Relaxed surfaces of SrSbFeO5 (Pbam)

Miller indices refer to the conventional cell with roughly a = 7.8 Å, b = 8.8 Å, c = 6.1 Å. A slab's termination, or an adsorbate's site, needn't be the most stable one. Unless it was free, the lattice is the bulk crystal's, which may come from another functional.

A (011) slab (24 Fe, 120 O, 24 Sb and 24 Sr atoms), relaxed in r2SCAN:
192
Lattice="10.7758 0 0 0 15.5653 0 0 0 30.1236" pbc="T T F"
O 6.945 0.602 7.614
O 1.161 3.314 7.612
O 6.945 8.384 7.614
O 1.16 11.096 7.612
O 4.07 2.067 7.793
O 4.07 9.849 7.793
O 9.809 1.206 8.039
O 9.809 8.989 8.039
Sr 4.688 7.312 8.081
Sr 4.688 15.094 8.081
Fe 10.155 3.009 8.399
Sb 2.875 3.392 8.383
Fe 10.155 10.791 8.399
Sb 2.875 11.175 8.383
O 8.548 3.807 8.505
O 4.158 4.779 8.459
O 8.548 11.589 8.505
O 4.158 12.561 8.459
Sb 8.385 0.136 8.732
Sb 8.385 7.919 8.732
Sr 6.241 2.899 8.81
Sr 6.241 10.682 8.81
O 2.549 7.725 9.07
O 2.549 15.508 9.07
O 9.785 6.845 9.591
Fe 0.971 6.932 9.631
O 9.785 14.628 9.591
Fe 0.971 14.714 9.631
O 1.508 5.126 9.746
O 7.021 6.586 9.693
O 1.508 12.908 9.746
O 7.021 14.369 9.693
O 4.998 0.7 10.292
O 7.804 1.251 10.306
O 2.601 2.678 10.272
O 10.536 3.041 10.326
O 4.998 8.483 10.292
O 7.804 9.033 10.306
O 2.601 10.461 10.272
O 10.536 10.823 10.326
Fe 3.038 0.779 10.737
Sr 8.596 4.843 10.727
Fe 3.038 8.562 10.737
Sr 8.596 12.626 10.727
Sb 1.25 3.905 11.214
Sb 6.549 7.747 11.225
Sb 1.25 11.688 11.214
Sb 6.549 15.53 11.225
O 1.259 0.044 11.258
O 1.259 7.827 11.258
O 6.251 3.854 11.367
O 6.251 11.636 11.367
Sr 9.854 1.046 11.779
Sr 9.854 8.829 11.779
Fe 4.721 4.651 12.053
Fe 4.721 12.434 12.053
O 2.795 4.591 12.231
O 5.22 6.536 12.228
O 2.795 12.374 12.231
O 5.22 14.319 12.228
O 10.718 5.117 12.251
O 8.009 7.031 12.327
O 10.718 12.9 12.251
O 8.009 14.814 12.327
O 3.398 0.759 12.747
O 3.398 8.542 12.747
O 6.193 1.237 12.829
O 0.738 2.715 12.829
O 8.689 3.2 12.81
O 6.193 9.019 12.829
O 0.738 10.498 12.829
O 8.689 10.983 12.81
Fe 6.772 3.069 13.219
Fe 6.772 10.851 13.219
Sr 1.516 6.766 13.423
Sr 1.516 14.549 13.423
O 5.059 3.871 13.707
O 5.059 11.653 13.707
Sb 4.87 0.018 13.778
Sb 10.237 3.934 13.795
Sb 4.87 7.801 13.778
Sb 10.237 11.717 13.795
O 10.101 0.004 14.012
O 10.101 7.786 14.012
Sr 2.773 2.849 14.223
Sr 2.773 10.632 14.223
Fe 8.367 6.999 14.342
Fe 8.367 14.782 14.342
O 8.899 5.126 14.765
O 3.613 6.564 14.785
O 6.378 7.061 14.764
O 8.899 12.909 14.765
O 3.613 14.347 14.785
O 6.378 14.843 14.764
O 0.907 4.678 14.88
O 0.907 12.461 14.88
O 7.088 3.105 15.243
O 7.088 10.887 15.243
O 4.382 1.218 15.339
O 4.382 9.001 15.339
O 1.617 0.722 15.36
O 9.872 2.656 15.359
O 1.617 8.505 15.36
O 9.872 10.439 15.359
Fe 10.404 0.783 15.782
Fe 10.404 8.566 15.782
Sr 5.222 4.934 15.901
Sr 5.222 12.716 15.901
O 8.67 7.779 16.111
O 8.67 15.562 16.111
Sb 8.534 3.849 16.329
Sb 3.125 7.764 16.345
Sb 8.534 11.631 16.329
Sb 3.125 15.547 16.345
O 2.936 3.912 16.416
O 2.936 11.695 16.416
Sr 6.479 1.016 16.701
Sr 6.479 8.799 16.701
Fe 1.223 4.714 16.905
Fe 1.223 12.497 16.905
O 10.082 4.583 17.313
O 7.257 5.068 17.294
O 1.802 6.546 17.295
O 10.082 12.365 17.313
O 7.257 12.85 17.294
O 1.802 14.329 17.295
O 4.597 7.024 17.377
O 4.597 14.806 17.377
O 10.761 0.751 17.796
O 10.761 8.534 17.796
O 2.775 1.246 17.895
O 8.053 2.665 17.873
O 5.2 3.192 17.893
O 2.775 9.029 17.895
O 8.053 10.448 17.873
O 5.2 10.974 17.893
Fe 3.274 3.131 18.071
Fe 3.274 10.914 18.071
Sr 8.917 6.737 18.345
Sr 8.917 14.519 18.345
O 1.744 3.929 18.756
O 1.744 11.712 18.756
Sb 1.446 0.036 18.899
Sb 6.745 3.877 18.91
O 6.736 7.739 18.865
Sb 1.446 7.818 18.899
Sb 6.745 11.66 18.91
O 6.736 15.521 18.865
Sr 10.174 2.94 19.396
Fe 4.957 7.003 19.387
Sr 10.174 10.722 19.396
Fe 4.957 14.786 19.387
O 8.235 4.742 19.798
O 0.191 6.532 19.818
O 2.997 7.082 19.832
O 8.235 12.524 19.798
O 0.191 14.314 19.818
O 2.997 14.865 19.832
O 5.394 5.104 19.851
O 5.394 12.887 19.851
O 0.974 1.197 20.431
O 6.487 2.657 20.377
O 0.974 8.979 20.431
O 6.487 10.439 20.377
Fe 7.024 0.851 20.493
O 8.986 0.938 20.532
Fe 7.024 8.634 20.493
O 8.986 8.72 20.532
O 5.446 0.057 21.053
O 5.446 7.84 21.053
Sr 1.754 4.884 21.314
Sr 1.754 12.666 21.314
Sb 10.386 7.646 21.392
Sb 10.386 15.429 21.392
O 10.223 3.976 21.618
O 10.223 11.759 21.618
O 3.837 3.004 21.665
Sb 5.12 4.39 21.74
Fe 8.616 4.774 21.725
O 3.837 10.787 21.664
Sb 5.12 12.173 21.74
Fe 8.616 12.557 21.725
Sr 3.308 0.471 22.042
Sr 3.308 8.254 22.042
O 8.962 6.576 22.084
O 8.962 14.359 22.084
O 3.925 5.716 22.331
O 3.925 13.499 22.331
O 6.835 4.469 22.511
O 1.05 7.181 22.509
O 6.835 12.252 22.511
O 1.05 14.964 22.509

A (101) slab (24 Fe, 120 O, 24 Sb and 24 Sr atoms), relaxed in r2SCAN with the first 84 atoms held:
192
Lattice="9.9008 0 0 0 17.7381 0 0 0 30.2199" pbc="T T F"
Fe 1.283 1.232 12.368
Fe 1.283 10.101 12.368
Sr 6.051 5.882 12.511
Sr 6.051 14.751 12.511
O 3.389 6.23 12.588
O 5.886 8.385 12.641
O 3.389 15.1 12.588
O 5.886 17.254 12.641
O 0.92 5.019 12.653
O 8.407 7.073 12.674
O 0.92 13.889 12.653
O 8.407 15.942 12.674
O 2.685 0 12.898
O 2.685 8.869 12.898
Sb 7.798 0 13.105
Sb 2.827 4.435 13.078
Sb 7.798 8.869 13.105
Sb 2.827 13.304 13.078
O 7.94 4.435 13.285
O 7.94 13.304 13.285
O 9.706 0.585 13.53
O 2.218 2.639 13.509
O 4.739 3.951 13.542
O 9.706 9.454 13.53
O 2.218 11.508 13.509
O 4.739 12.82 13.542
O 7.236 1.796 13.595
O 7.236 10.665 13.595
Sr 4.574 1.447 13.672
Sr 4.574 10.316 13.672
Fe 9.342 5.666 13.815
Fe 9.342 14.535 13.815
Fe 8.125 3.203 14.773
Fe 8.125 12.072 14.773
Sr 2.992 7.422 14.916
Sr 2.992 16.291 14.916
O 2.827 4.919 15.046
O 0.33 7.073 14.993
O 2.827 13.788 15.046
O 0.33 15.942 14.993
O 5.348 6.23 15.08
O 7.762 8.284 15.059
O 5.348 15.1 15.08
O 7.762 17.153 15.059
O 9.527 4.435 15.304
O 9.527 13.304 15.304
Sb 9.669 0 15.484
Sb 4.739 4.435 15.51
Sb 9.669 8.869 15.484
Sb 4.739 13.304 15.51
O 4.881 0 15.69
O 4.881 8.869 15.69
O 1.68 0.484 15.948
O 9.06 1.796 15.914
O 6.647 3.85 15.935
O 1.68 9.353 15.948
O 9.06 10.665 15.914
O 6.647 12.719 15.935
O 4.178 2.639 16
O 4.178 11.508 16
Sr 1.515 2.988 16.078
Sr 1.515 11.857 16.078
Fe 6.284 7.637 16.221
Fe 6.284 16.506 16.221
Fe 5.066 1.232 17.178
Fe 5.066 10.101 17.178
Sr 9.834 5.882 17.322
Sr 9.834 14.751 17.322
O 7.172 6.23 17.399
O 7.172 15.1 17.399
O 4.703 5.019 17.464
O 2.289 7.073 17.485
O 9.669 8.385 17.451
O 4.703 13.889 17.464
O 2.289 15.942 17.485
O 9.669 17.254 17.451
O 6.469 0 17.709
O 6.469 8.869 17.709
Sb 1.68 0 17.915
Sb 6.61 4.435 17.889
Sb 1.68 8.869 17.915
Sb 6.61 13.304 17.889
O 1.822 4.435 18.096
O 1.822 13.304 18.096
O 9.697 6.119 7.683
O 2.262 8.56 7.744
O 9.697 14.988 7.683
O 2.262 17.429 7.744
Sr 2.273 5.952 7.82
Sr 2.273 14.822 7.82
O 7.083 5.14 8.032
O 4.519 7.012 7.978
O 7.083 14.009 8.032
O 4.519 15.881 7.978
O 8.673 2.678 8.231
O 8.673 11.547 8.231
Sb 8.884 4.53 8.276
Sb 8.884 13.399 8.276
Sb 3.981 8.829 8.462
Sb 3.981 17.699 8.462
O 4.154 4.378 8.64
O 4.154 13.247 8.64
O 5.857 0.467 8.746
O 5.857 9.337 8.746
Sr 0.939 1.536 8.844
O 1.095 3.977 8.781
Sr 0.939 10.405 8.844
O 1.096 12.846 8.781
O 3.485 1.837 8.96
Fe 5.632 5.729 8.979
O 3.485 10.706 8.96
Fe 5.632 14.598 8.979
Fe 4.451 3.173 9.883
Fe 4.451 12.042 9.883
Sr 9.097 7.354 10.13
Sr 9.097 16.223 10.13
O 8.983 4.89 10.271
O 1.553 6.259 10.291
O 6.47 7.04 10.259
O 8.983 13.759 10.271
O 1.553 15.128 10.291
O 6.47 15.909 10.259
O 3.967 8.271 10.381
O 3.967 17.14 10.381
O 5.702 4.335 10.501
O 5.702 13.204 10.501
Sb 1.014 4.411 10.683
Sb 5.894 8.867 10.667
Sb 1.014 13.28 10.683
Sb 5.894 17.736 10.667
O 1.057 -0.001 10.861
O 1.057 8.868 10.861
O 7.81 0.476 11.116
O 5.298 1.837 11.087
O 2.9 3.847 11.148
O 7.81 9.345 11.116
O 5.298 10.707 11.087
O 2.9 12.716 11.148
O 0.405 2.617 11.18
O 0.405 11.486 11.18
Sr 7.675 2.977 11.269
Sr 7.675 11.846 11.269
Fe 2.465 7.621 11.451
Fe 2.465 16.49 11.451
O 3.597 0.587 18.294
Sr 8.356 1.537 18.251
O 1.123 1.792 18.331
O 6.023 2.63 18.339
O 3.597 9.457 18.294
Sr 8.356 10.406 18.251
O 1.123 10.661 18.331
O 6.023 11.499 18.339
O 8.511 4.004 18.487
O 8.511 12.873 18.487
Fe 3.214 5.612 18.717
Fe 3.214 14.481 18.717
Fe 1.929 3.134 19.618
Fe 1.929 12.003 19.618
Sr 6.699 7.507 19.729
Sr 6.699 16.376 19.729
O 4.098 7.059 19.817
O 4.098 15.928 19.817
O 6.571 4.941 19.861
O 1.645 8.307 19.864
O 6.571 13.81 19.861
O 1.645 17.176 19.864
O 3.337 4.334 20.12
O 3.337 13.203 20.12
Sb 3.63 0.017 20.223
O 8.613 0.28 20.222
O 9.195 6.337 20.16
Sb 3.63 8.886 20.223
O 8.613 9.149 20.222
O 9.195 15.206 20.16
Sb 8.528 4.452 20.484
Sb 8.528 13.321 20.484
O 0.245 3.148 20.646
O 0.245 12.018 20.646
O 2.944 1.752 20.709
O 2.944 10.621 20.709
O 5.367 0.438 20.836
Sr 5.207 2.941 20.834
O 5.367 9.308 20.836
Sr 5.207 11.81 20.834
Fe 0.026 7.975 20.892
Fe 0.026 16.844 20.892
O 7.717 2.831 21.442
O 7.717 11.7 21.442
Fe 9.195 1.648 21.483
Fe 9.195 10.517 21.483
O 0.157 0.225 22.334
O 0.157 9.094 22.334

A (120) slab (24 Fe, 120 O, 24 Sb and 24 Sr atoms), relaxed in r2SCAN with the first 74 atoms held:
192
Lattice="12.2404 0 0 -6.1202 17.9148 0 0 0 26.9589" pbc="T T F"
O 0 12.531 11.384
O 6.12 12.531 11.384
O -3.06 12.563 11.482
O 3.06 12.563 11.482
Fe 3.06 8.685 11.601
Fe 9.18 8.685 11.601
O -4.535 14.884 11.553
O -1.585 14.884 11.553
O 1.585 14.884 11.553
O 4.535 14.884 11.553
Fe 3.06 4.328 11.815
Fe 9.18 4.328 11.815
O 0 2.306 12.106
O 6.12 2.306 12.106
O 3.06 2.374 12.184
O 9.18 2.374 12.184
Sb 1.547 1.01 12.288
Sb 4.574 1.01 12.288
Sb 7.667 1.01 12.288
Sb 10.694 1.01 12.288
O -1.776 9.967 12.288
O 1.776 9.967 12.288
O 4.344 9.967 12.288
O 7.896 9.967 12.288
O -3.06 17.561 12.392
O 3.06 17.561 12.392
O 0 17.628 12.469
O 6.12 17.628 12.469
Fe -3.06 15.607 12.761
Fe 3.06 15.607 12.761
O -1.585 5.05 13.022
O 1.585 5.05 13.022
O 4.535 5.05 13.022
O 7.705 5.05 13.022
Fe -3.06 11.25 12.974
Fe 3.06 11.25 12.974
O 3.06 7.371 13.094
O 9.18 7.371 13.094
O 0 7.403 13.192
O 6.12 7.403 13.192
Sr 0 13.953 13.455
Sr 6.12 13.953 13.455
Sr 0 9.809 14.043
Sr 6.12 9.809 14.043
O 1.585 1.252 14.217
O 4.535 1.252 14.217
O 7.705 1.252 14.217
O 10.655 1.252 14.217
Sb -1.547 6.586 14.214
Sb 1.547 6.586 14.214
Sb 4.574 6.586 14.214
Sb 7.667 6.586 14.214
O -1.585 11.92 14.212
O 1.585 11.92 14.212
O 4.535 11.92 14.212
O 7.705 11.92 14.212
O -4.344 15.544 14.214
O -1.776 15.544 14.214
O 1.776 15.544 14.214
O 4.344 15.544 14.214
Sr 0 3.363 14.385
Sr 6.12 3.363 14.385
Sr 0 17.134 14.973
Sr 6.12 17.134 14.973
O 0 5.769 15.237
O 6.12 5.769 15.237
O 3.06 5.801 15.335
O 9.18 5.801 15.335
O -1.585 8.122 15.406
O 1.585 8.122 15.406
O 4.535 8.122 15.406
O 7.705 8.122 15.406
Fe 3.06 1.923 15.454
Fe 9.18 1.923 15.454
Sb -1.293 7.575 8.119
Sb 4.827 7.575 8.118
O 2.957 8.975 8.114
O 9.077 8.975 8.114
O 0.329 8.834 8.203
O 6.449 8.835 8.202
O 2.936 6.052 8.301
O 9.055 6.052 8.301
O 2.965 2.453 8.446
O 9.081 2.453 8.446
Fe -3.072 15.877 8.352
Fe 3.048 15.877 8.352
O -4.371 17.085 8.426
O -1.788 17.102 8.426
O 1.749 17.085 8.426
O 4.332 17.102 8.426
O 0.229 6.238 8.597
O 6.349 6.239 8.596
Sb 1.712 7.53 8.673
Sb 7.832 7.531 8.673
Fe -3.119 10.748 8.755
Fe 3.001 10.748 8.754
Fe 2.979 4.224 9.042
Fe 9.097 4.224 9.042
Fe 3.033 0.694 9.084
Fe 9.152 0.694 9.085
O -3.065 14.151 9.22
O 3.056 14.151 9.22
O -1.61 11.683 9.288
O 1.539 11.72 9.285
O 4.51 11.683 9.288
O 7.659 11.72 9.285
O -0.012 14.152 9.329
O 6.108 14.152 9.329
Sr -0.007 2.677 9.556
Sr 6.114 2.676 9.555
O -1.59 7.928 10.092
O 4.53 7.928 10.092
Sr -0.019 16.592 10.092
Sr 6.101 16.593 10.093
O 4.361 4.298 10.31
O 10.481 4.299 10.309
O 1.526 0.841 10.368
O 7.645 0.84 10.369
O 4.565 0.861 10.361
O 10.684 0.862 10.361
O 1.687 4.279 10.389
O 7.806 4.279 10.39
Sb -1.527 13.328 10.358
Sb 1.516 13.342 10.361
Sb 4.593 13.328 10.358
Sb 7.636 13.343 10.362
O 1.647 7.829 10.549
O 7.766 7.831 10.548
Sr -0.03 10.023 10.496
Sr 6.09 10.023 10.495
Sr -0.076 5.961 11.129
Sr 6.045 5.961 11.128
Fe -3.095 15.424 15.674
Fe 3.095 15.424 15.674
O 0 13.439 15.904
O 6.12 13.487 15.88
O -3.056 13.52 16.029
O 3.056 13.52 16.029
O 1.851 3.144 16.09
O 10.39 3.146 16.089
O 4.305 3.165 16.087
O 7.934 3.165 16.088
O -3.068 10.79 16.246
O 0 10.812 16.236
O 3.069 10.79 16.246
O 6.121 10.842 16.242
Sb -1.551 12.126 16.161
Sb 1.551 12.126 16.161
Sb 4.574 12.156 16.164
Sb 7.667 12.156 16.165
Fe 3.06 8.731 16.755
Fe 9.182 8.731 16.755
O -1.471 16.006 16.823
O 1.471 16.006 16.823
O 3.281 0.593 16.898
O 8.959 0.592 16.898
Fe 3.055 4.462 16.904
Fe 9.186 4.463 16.904
O -4.43 16.269 16.931
O 4.43 16.269 16.931
O 0 0.624 16.968
Sr 6.121 7.116 17.336
O 6.12 0.747 17.393
Sr 0 7.022 17.356
Sr 6.121 3.42 17.831
O -1.713 5.107 17.759
O 1.713 5.107 17.758
O 4.423 5.11 17.792
O 7.817 5.11 17.792
O -1.756 8.781 17.895
O 1.757 8.78 17.894
O 4.366 8.825 17.89
O 7.876 8.825 17.889
O -1.427 12.348 18.05
O 4.707 12.432 18.041
O 7.534 12.432 18.041
Sb -1.553 17.474 18.005
Sb 1.553 17.474 18.005
Sr -0.001 3.117 18.099
O 1.427 12.348 18.05
Sr 6.121 14.527 18.129
Sb -4.586 17.859 18.149
Sb 4.586 17.858 18.149
Sr 0 14.298 18.216
Sr 0.001 10.419 18.623
Sr 6.121 10.519 18.644
O 1.656 1.591 18.993
O 10.584 1.591 18.993
O 0 16.819 19.121
O 6.12 16.923 19.076
O -2.954 17.133 19.227
O 2.954 17.132 19.227
